Relaxed structures: P-1 In4Sn3O12(001) on Pnma BaCu2S2(001)

2 cells of In4Sn3O12(001) on 2 of BaCu2S2(001), with [110] along [010]; the film is strained by −0.4% and −3.3% in the plane and +2.5% along its normal. The learned potential PET-MAD placed the film on the substrate, for up to three pairs of terminations. DFT then relaxed up to 6 Å on each side of the interface, with the rest of the substrate held and the rest of the film rigid, and the same atoms of each slab alone.

The interface (Ba20Cu40In32O96S40Sn24), relaxed in r2SCAN+rVV10:
252
Lattice="8.0061 0 0 0 9.1885 0 0 0 64" pbc="T T F"
S 1 0.087 7.052
S 5.003 0.087 7.052
Ba 2.999 7.014 7.058
Ba 7.002 7.014 7.058
Cu 3.001 1.103 7.399
Cu 7.004 1.103 7.399
S 3.007 3.264 7.949
S 7.011 3.264 7.949
Cu 1.006 4.193 7.915
Cu 5.009 4.193 7.915
S 0.997 6.113 9.165
S 5 6.113 9.165
Cu 0.997 8.554 9.244
Cu 5 8.554 9.244
Cu 2.999 5.127 9.906
Cu 7.002 5.127 9.906
Ba 1.001 2.31 10.463
Ba 5.004 2.31 10.463
S 3.002 9.028 10.469
S 7.005 9.028 10.469
Ba 1.001 6.981 12.024
Ba 5.004 6.981 12.024
S 3.002 4.416 12.121
S 7.005 4.416 12.121
Cu 3.002 0.512 12.686
Cu 7.005 0.512 12.686
S 1.001 1.445 13.431
S 5.004 1.445 13.431
Cu 1.001 3.841 13.397
Cu 5.004 3.841 13.397
Cu 3.002 5.348 14.302
Cu 7.005 5.348 14.302
S 3.002 7.744 14.267
S 7.005 7.744 14.267
Cu 1.001 8.676 15.013
Cu 5.004 8.676 15.013
S 1.001 4.772 15.578
S 5.004 4.772 15.578
Ba 3.002 2.207 15.675
Ba 7.005 2.207 15.675
Ba 3.002 6.801 17.184
Ba 7.005 6.801 17.184
S 1.001 0.178 17.281
S 5.004 0.178 17.281
Cu 1.001 4.082 17.846
Cu 5.004 4.082 17.846
Cu 3.002 0.753 18.557
Cu 7.005 0.753 18.557
S 3.002 3.15 18.592
S 7.005 3.15 18.592
S 1.001 6.039 19.427
S 5.004 6.039 19.427
Cu 1.001 8.435 19.462
Cu 5.004 8.435 19.462
Cu 3.002 5.106 20.173
Cu 7.005 5.106 20.173
S 3.002 9.011 20.738
S 7.005 9.011 20.738
Ba 1.001 2.387 20.835
Ba 5.004 2.387 20.835
Ba 1.001 6.981 22.344
Ba 5.004 6.981 22.344
S 3.002 4.416 22.442
S 7.005 4.416 22.442
Cu 3.002 0.512 23.006
Cu 7.005 0.512 23.006
Cu 1.001 3.841 23.717
Cu 5.004 3.841 23.717
S 1.001 1.445 23.752
S 5.004 1.445 23.752
Cu 3.002 5.348 24.623
Cu 7.005 5.348 24.623
S 3.002 7.744 24.588
S 7.005 7.744 24.588
Cu 1.001 8.676 25.334
Cu 5.004 8.676 25.334
S 1.001 4.772 25.898
S 5.004 4.772 25.898
Ba 3.002 2.207 25.995
Ba 7.005 2.207 25.995
S 0.998 0.081 27.61
S 5.017 0.087 27.602
Ba 7.018 6.745 27.593
Ba 3.033 6.777 27.632
Cu 5.001 4.059 28.138
Cu 1.009 4.1 28.188
Cu 7.01 0.709 28.742
Cu 3.007 0.818 28.669
S 7.033 3.114 28.817
S 2.976 3.151 28.831
S 1.138 5.823 29.955
S 5.004 5.816 30.141
Cu 0.846 8.052 30.495
Cu 5.028 8.057 30.541
Cu 7.099 6.099 30.802
S 2.949 9.122 30.776
Ba 5.013 2.588 30.961
Ba 0.874 2.359 31.135
S 6.933 9.128 31.12
Cu 2.988 6.545 31.176
O 7.966 6.39 32.763
O 6.747 2.994 32.956
O 2.814 7.271 33.094
O 3.932 1.949 33.175
Sn 3.192 0.035 33.341
In 6.554 7.876 33.415
Sn 7.158 4.799 33.59
O 1.388 1.329 33.659
O 5.515 6.011 33.829
In 2.498 3.061 34.243
O 5.13 9.124 34.328
O 1.123 4.577 34.417
In 5.61 2.117 34.685
In 1.615 6.722 34.698
O 0.063 8.192 34.84
O 4.212 3.708 35.095
O 2.662 8.96 35.349
O 6.706 4.358 35.529
Sn 0.874 0.668 35.608
Sn 4.986 5.427 35.749
O 7.274 1.796 35.954
O 3.29 6.447 36.033
O 1.936 2.447 36.284
O 5.936 7.096 36.42
In 4.41 8.573 36.476
In 0.449 4.023 36.597
O 4.715 1.509 36.735
O 0.734 6.154 36.748
O 0.548 9.158 37.533
O 4.537 4.596 37.628
Sn 3.485 2.798 37.712
Sn 7.461 7.402 37.727
In 6.615 1.53 38.084
In 2.629 6.146 38.104
O 7.435 3.465 38.329
O 1.974 4.175 38.326
O 3.443 8.103 38.313
O 6.014 8.792 38.408
O 2.376 1.826 39.207
O 4.946 2.516 39.243
O 6.379 6.42 39.207
O 0.943 7.11 39.243
In 5.788 4.466 39.437
In 1.785 9.06 39.437
Sn 0.933 3.192 39.885
Sn 4.936 7.786 39.885
O 7.788 1.452 39.993
O 3.785 6.046 39.993
O 7.709 4.543 40.749
O 3.706 9.137 40.749
In 4.015 2.087 41.078
In 0.012 6.682 41.078
O 2.457 3.592 41.228
O 6.46 8.186 41.228
O 5.098 4.168 41.52
O 1.095 8.762 41.52
Sn 7.435 0.68 41.904
Sn 3.432 5.274 41.904
O 5.711 1.667 42.359
O 1.708 6.261 42.359
O 0.317 2.401 42.462
O 4.32 6.995 42.462
In 6.866 3.93 42.701
In 2.863 8.524 42.701
O 3.212 1.47 43.018
O 7.215 6.065 43.018
In 1.854 2.806 43.833
In 5.857 7.4 43.833
O 3.12 4.568 43.859
O 7.124 9.163 43.859
Sn 4.965 1.509 44.321
Sn 0.962 6.104 44.321
O 5.724 3.437 44.435
O 1.721 8.031 44.435
O 0.367 4.21 44.498
O 4.37 8.805 44.498
O 0.845 1.73 45.439
O 4.848 6.324 45.439
O 3.494 2.503 45.503
O 7.497 7.098 45.503
Sn 4.25 4.433 45.618
Sn 0.247 9.027 45.618
O 6.098 1.368 46.078
In 7.362 3.134 46.103
O 2.095 5.963 46.078
In 3.359 7.728 46.103
O 6.004 4.47 46.918
O 2.001 9.065 46.918
In 2.352 2.011 47.236
In 6.355 6.606 47.236
O 0.891 3.537 47.478
O 4.894 8.131 47.478
O 3.502 4.271 47.58
O 7.505 8.866 47.58
Sn 5.783 0.664 48.034
Sn 1.78 5.259 48.034
O 4.117 1.771 48.419
O 0.114 6.366 48.419
O 6.757 2.346 48.712
O 2.754 6.94 48.712
In 5.202 3.852 48.858
In 1.2 8.446 48.858
O 1.508 1.398 49.188
O 5.511 5.992 49.188
O 1.43 4.486 49.945
O 5.433 9.08 49.945
Sn 0.277 2.747 50.051
Sn 4.28 7.341 50.051
In 3.427 1.476 50.5
In 7.43 6.07 50.5
O 4.271 3.424 50.694
O 6.841 4.114 50.731
O 0.268 8.018 50.694
O 2.838 8.709 50.731
O 7.214 1.777 51.585
O 1.778 2.468 51.621
O 3.211 6.372 51.585
O 5.781 7.062 51.621
In 2.594 4.406 51.861
In 6.597 9.001 51.861
Sn 5.733 3.148 52.245
Sn 1.73 7.742 52.245
O 4.68 1.34 52.318
O 0.676 5.934 52.318
O 4.461 4.424 53.163
O 0.458 9.018 53.163
In 0.753 1.937 53.374
In 4.756 6.531 53.374
O 7.261 3.452 53.648
O 3.258 8.046 53.648
O 1.933 4.131 53.965
O 5.936 8.725 53.965
Sn 4.274 0.616 54.221
Sn 0.271 5.21 54.221
O 2.483 1.534 54.429
O 6.486 6.128 54.429
O 5.045 2.346 54.847
O 1.042 6.94 54.847
In 3.563 3.817 55.358
In 7.566 8.412 55.358
O 0.028 1.381 55.559
O 4.031 5.975 55.559
In 6.71 2.888 55.921
In 2.707 7.482 55.921
O 3.794 0.077 56.165
O 7.797 4.671 56.165
Sn 2.022 1.229 56.418
Sn 6.026 5.823 56.418
O 2.446 3.021 56.936
O 5.266 4.063 56.902
O 6.449 7.615 56.936
O 1.263 8.657 56.902
